Relaxed surfaces of BaCuSb (P63/mmc)

Miller indices refer to the conventional cell with roughly a = 4.6 Å, c = 9.6 Å. A slab's termination, or an adsorbate's site, needn't be the most stable one. Unless it was free, the lattice is the bulk crystal's, which may come from another functional.

A (11-24) slab with N added as an adsorbate (10 Ba, 10 Cu, 1 N and 10 Sb atoms), relaxed in RPBE with the first 18 atoms held:
31
Lattice="8.1082 0 0 0 13.5023 0 0 0 22.5462" pbc="T T F"
Sb 6.758 3.738 6.599
Sb 1.351 10.489 6.599
Ba 0.109 0.342 6.739
Ba 7.999 7.093 6.739
Cu 1.133 3.414 7.063
Cu 6.975 10.165 7.063
Sb 2.865 1.965 8.328
Cu 5.549 2.061 8.299
Ba 4.057 5.351 8.331
Sb 5.243 8.716 8.328
Cu 2.559 8.812 8.299
Ba 4.051 12.102 8.331
Cu 1.421 0.389 10.023
Sb 6.803 0.389 10.023
Ba 0 3.764 10.023
Sb 1.305 7.14 10.023
Cu 6.687 7.14 10.023
Ba 0 10.515 10.023
Sb 5.235 5.621 11.704
Ba 3.916 8.925 11.681
Cu 5.553 12.296 11.662
Sb 2.951 12.515 11.734
Ba 4.083 2.294 11.755
Cu 2.528 5.478 11.752
N 0.101 9.678 12.88
Cu 1.458 10.884 12.865
Cu 6.977 4.179 12.967
Ba 0.146 0.447 13.313
Sb 1.34 3.791 13.436
Ba 7.935 7.312 13.399
Sb 6.457 10.716 13.53

A (11-24) slab (10 Ba, 10 Cu and 10 Sb atoms), relaxed in RPBE with the first 18 atoms held:
30
Lattice="8.1082 0 0 0 13.5023 0 0 0 22.5462" pbc="T T F"
Sb 6.758 3.738 6.599
Sb 1.351 10.489 6.599
Ba 0.109 0.342 6.739
Ba 7.999 7.093 6.739
Cu 1.133 3.414 7.063
Cu 6.975 10.165 7.063
Sb 2.865 1.965 8.328
Cu 5.549 2.061 8.299
Ba 4.057 5.351 8.331
Sb 5.243 8.716 8.328
Cu 2.559 8.812 8.299
Ba 4.051 12.102 8.331
Cu 1.421 0.389 10.023
Sb 6.803 0.389 10.023
Ba 0 3.764 10.023
Sb 1.305 7.14 10.023
Cu 6.687 7.14 10.023
Ba 0 10.515 10.023
Ba 4.05 2.174 11.719
Sb 5.242 5.561 11.718
Ba 4.057 8.928 11.715
Cu 5.555 12.211 11.749
Sb 2.869 12.313 11.719
Cu 2.553 5.463 11.754
Cu 6.979 4.112 12.98
Cu 1.133 10.865 12.98
Ba 0.104 0.417 13.304
Ba 7.999 7.174 13.304
Sb 1.351 3.783 13.454
Sb 6.76 10.533 13.455

A (10-12) slab (6 Ba, 6 Cu and 6 Sb atoms), relaxed in RPBE:
18
Lattice="4.6813 0 0 0 12.6649 0 0 0 23.0668" pbc="T T F"
Sb 0 7.322 7.998
Cu 2.341 0.787 8.149
Ba 2.341 9.892 8.245
Ba 0 3.928 8.62
Sb 0 0.172 8.803
Cu 2.341 6.507 9.01
Cu 0 11.124 10.909
Sb 2.341 4.672 11.136
Ba 2.341 1.141 11.533
Ba 0 7.474 11.533
Sb 2.341 10.275 11.93
Cu 0 3.823 12.158
Cu 2.341 8.44 14.057
Sb 0 2.111 14.264
Ba 0 11.02 14.447
Ba 2.341 5.056 14.822
Cu 2.341 1.495 14.917
Sb 0 7.626 15.068

A (10-12) slab with N added as an adsorbate (12 Ba, 12 Cu, 1 N and 12 Sb atoms), relaxed in RPBE with the first 20 atoms held:
37
Lattice="9.3626 0 0 0 12.6649 0 0 0 23.0668" pbc="T T F"
Sb 0 7.322 6.748
Sb 4.681 7.322 6.748
Cu 2.341 0.787 6.899
Cu 7.022 0.787 6.899
Ba 2.341 9.892 6.995
Ba 7.022 9.892 6.995
Ba 0 3.928 7.37
Ba 4.681 3.928 7.37
Sb 0 0.172 7.553
Sb 4.681 0.172 7.553
Cu 2.341 6.507 7.76
Cu 7.022 6.507 7.76
Cu 0 11.124 9.659
Cu 4.681 11.124 9.659
Sb 2.341 4.672 9.886
Sb 7.022 4.672 9.886
Ba 2.341 1.141 10.283
Ba 7.022 1.141 10.283
Ba 0 7.474 10.283
Ba 4.681 7.474 10.283
Sb 2.395 10.314 10.589
Sb 7.017 10.276 10.672
Cu 4.654 3.803 10.882
Cu 9.347 3.789 10.891
Cu 2.516 8.562 12.616
N 0.879 7.636 12.839
Cu 6.771 8.568 12.768
Sb 4.601 2.083 12.979
Sb 9.286 2.093 13.006
Ba 0.105 10.767 13.174
Ba 4.692 11.125 13.221
Ba 6.719 4.864 13.519
Ba 1.962 5.371 13.534
Cu 6.947 1.446 13.641
Cu 2.262 1.553 13.668
Sb 4.599 7.707 13.923
Sb 8.699 7.653 14.266

A (10-12) slab with N added as an adsorbate (12 Ba, 12 Cu, 1 N and 12 Sb atoms), relaxed in RPBE with the first 20 atoms held:
37
Lattice="9.3626 0 0 0 12.6649 0 0 0 23.0668" pbc="T T F"
Sb 0 7.322 6.748
Sb 4.681 7.322 6.748
Cu 2.341 0.787 6.899
Cu 7.022 0.787 6.899
Ba 2.341 9.892 6.995
Ba 7.022 9.892 6.995
Ba 0 3.928 7.37
Ba 4.681 3.928 7.37
Sb 0 0.172 7.553
Sb 4.681 0.172 7.553
Cu 2.341 6.507 7.76
Cu 7.022 6.507 7.76
Cu 0 11.124 9.659
Cu 4.681 11.124 9.659
Sb 2.341 4.672 9.886
Sb 7.022 4.672 9.886
Ba 2.341 1.141 10.283
Ba 7.022 1.141 10.283
Ba 0 7.474 10.283
Ba 4.681 7.474 10.283
Sb 2.341 10.204 10.61
Sb 7.022 10.281 10.706
Cu 4.689 3.887 10.89
Cu 9.355 3.887 10.89
Cu 2.341 8.489 12.738
Cu 7.022 8.541 12.776
Sb 0.061 2.34 12.985
Sb 4.62 2.34 12.985
Cu 7.022 1.688 13.571
Ba 2.341 5.028 13.606
Ba 7.022 5.112 13.611
Ba 0.174 11.254 13.569
Ba 4.507 11.254 13.569
Cu 2.341 1.207 13.676
Sb 0.006 7.693 13.78
Sb 4.676 7.693 13.78
N 2.341 12.117 14.114

A (10-12) slab with N added as an adsorbate (12 Ba, 12 Cu, 1 N and 12 Sb atoms), relaxed in RPBE with the first 20 atoms held:
37
Lattice="9.3626 0 0 0 12.6649 0 0 0 23.0668" pbc="T T F"
Sb 0 7.322 6.748
Sb 4.681 7.322 6.748
Cu 2.341 0.787 6.899
Cu 7.022 0.787 6.899
Ba 2.341 9.892 6.995
Ba 7.022 9.892 6.995
Ba 0 3.928 7.37
Ba 4.681 3.928 7.37
Sb 0 0.172 7.553
Sb 4.681 0.172 7.553
Cu 2.341 6.507 7.76
Cu 7.022 6.507 7.76
Cu 0 11.124 9.659
Cu 4.681 11.124 9.659
Sb 2.341 4.672 9.886
Sb 7.022 4.672 9.886
Ba 2.341 1.141 10.283
Ba 7.022 1.141 10.283
Ba 0 7.474 10.283
Ba 4.681 7.474 10.283
Sb 2.341 10.248 10.531
Sb 7.022 10.257 10.652
Cu 4.683 3.848 10.913
Cu 9.36 3.848 10.913
N 2.341 10.514 12.641
Cu 7.022 8.432 12.785
Sb 4.684 2.157 12.993
Sb 9.36 2.157 12.993
Cu 2.341 8.593 13.14
Ba 0.025 11.065 13.33
Ba 4.656 11.065 13.33
Ba 7.022 5.002 13.598
Ba 2.341 5.052 13.572
Cu 7.022 1.548 13.664
Cu 2.341 1.566 13.656
Sb 4.715 7.569 13.841
Sb 9.329 7.569 13.841

A (10-12) slab (12 Ba, 12 Cu and 12 Sb atoms), relaxed in RPBE with the first 20 atoms held:
36
Lattice="9.3626 0 0 0 12.6649 0 0 0 23.0668" pbc="T T F"
Sb 0 7.322 6.748
Sb 4.681 7.322 6.748
Cu 2.341 0.787 6.899
Cu 7.022 0.787 6.899
Ba 2.341 9.892 6.995
Ba 7.022 9.892 6.995
Ba 0 3.928 7.37
Ba 4.681 3.928 7.37
Sb 0 0.172 7.553
Sb 4.681 0.172 7.553
Cu 2.341 6.507 7.76
Cu 7.022 6.507 7.76
Cu 0 11.124 9.659
Cu 4.681 11.124 9.659
Sb 2.341 4.672 9.886
Sb 7.022 4.672 9.886
Ba 2.341 1.141 10.283
Ba 7.022 1.141 10.283
Ba 0 7.474 10.283
Ba 4.681 7.474 10.283
Sb 2.34 10.277 10.683
Sb 7.022 10.277 10.683
Cu 0.001 3.825 10.909
Cu 4.682 3.825 10.908
Cu 2.338 8.446 12.805
Cu 7.016 8.443 12.811
Sb 0 2.11 13.012
Sb 4.682 2.113 13.011
Ba 4.679 11.02 13.196
Ba 9.36 11.019 13.196
Ba 2.34 5.057 13.569
Ba 7.022 5.056 13.569
Cu 2.341 1.501 13.662
Cu 7.021 1.498 13.662
Sb 4.678 7.629 13.824
Sb 9.361 7.626 13.818
